Relaxed crystal structures

Rb2CoSe2F (P-3m1), relaxed in r2SCAN+rVV10:
{"group": "P-3m1", "cell": {"a": 3.72, "c": 21.751}, "sites": [["Rb", "1a", 0, 0, 0], ["Rb", "1b", 0, 0, 0.5], ["Rb", "2d", "1/3", "2/3", 0.158], ["Co", "2d", "1/3", "2/3", 0.6708], ["Se", "2c", 0, 0, 0.2752], ["Se", "2d", "1/3", "2/3", 0.3832], ["F", "2d", "1/3", "2/3", 0.9209]]}

Rb2ScSe2F (P-3m1), relaxed in r2SCAN+rVV10:
{"group": "P-3m1", "cell": {"a": 3.99, "c": 22.074}, "sites": [["Rb", "1a", 0, 0, 0], ["Rb", "1b", 0, 0, 0.5], ["Rb", "2d", "1/3", "2/3", 0.1444], ["Sc", "2d", "1/3", "2/3", 0.6778], ["Se", "2c", 0, 0, 0.2554], ["Se", "2d", "1/3", "2/3", 0.3891], ["F", "2d", "1/3", "2/3", 0.9278]]}

RbYTe2 (P-3m1), relaxed in r2SCAN+rVV10:
{"group": "P-3m1", "cell": {"a": 4.459, "c": 8.638}, "sites": [["Y", "1a", 0, 0, 0], ["Rb", "1b", 0, 0, 0.5], ["Te", "2d", "1/3", "2/3", 0.2004]]}

RbLuTe2 (P-3m1), relaxed in r2SCAN+rVV10:
{"group": "P-3m1", "cell": {"a": 4.386, "c": 8.594}, "sites": [["Lu", "1a", 0, 0, 0], ["Rb", "1b", 0, 0, 0.5], ["Te", "2d", "1/3", "2/3", 0.1966]]}

RbYTeS (P-3m1), relaxed in r2SCAN+rVV10:
{"group": "P-3m1", "cell": {"a": 4.245, "c": 16.16}, "sites": [["Y", "1a", 0, 0, 0], ["Y", "1b", 0, 0, 0.5], ["Te", "2d", "1/3", "2/3", 0.1118], ["Rb", "2d", "1/3", "2/3", 0.7282], ["S", "2d", "1/3", "2/3", 0.4135]]}

Rb3Y3Te2S4 (P-3m1), relaxed in r2SCAN+rVV10:
{"group": "P-3m1", "cell": {"a": 4.18, "c": 23.759}, "sites": [["Y", "1a", 0, 0, 0], ["Te", "2d", "1/3", "2/3", 0.0772], ["Rb", "2d", "1/3", "2/3", 0.8133], ["S", "2c", 0, 0, 0.2834], ["Y", "2d", "1/3", "2/3", 0.3433], ["S", "2d", "1/3", "2/3", 0.5968], ["Rb", "1b", 0, 0, 0.5]]}

Rb3Lu3Te2S4 (P-3m1), relaxed in r2SCAN+rVV10:
{"group": "P-3m1", "cell": {"a": 4.077, "c": 23.972}, "sites": [["Lu", "1a", 0, 0, 0], ["Te", "2d", "1/3", "2/3", 0.075], ["Rb", "2d", "1/3", "2/3", 0.815], ["S", "2d", "1/3", "2/3", 0.2819], ["Lu", "2c", 0, 0, 0.3403], ["S", "2d", "1/3", "2/3", 0.6004], ["Rb", "1b", 0, 0, 0.5]]}
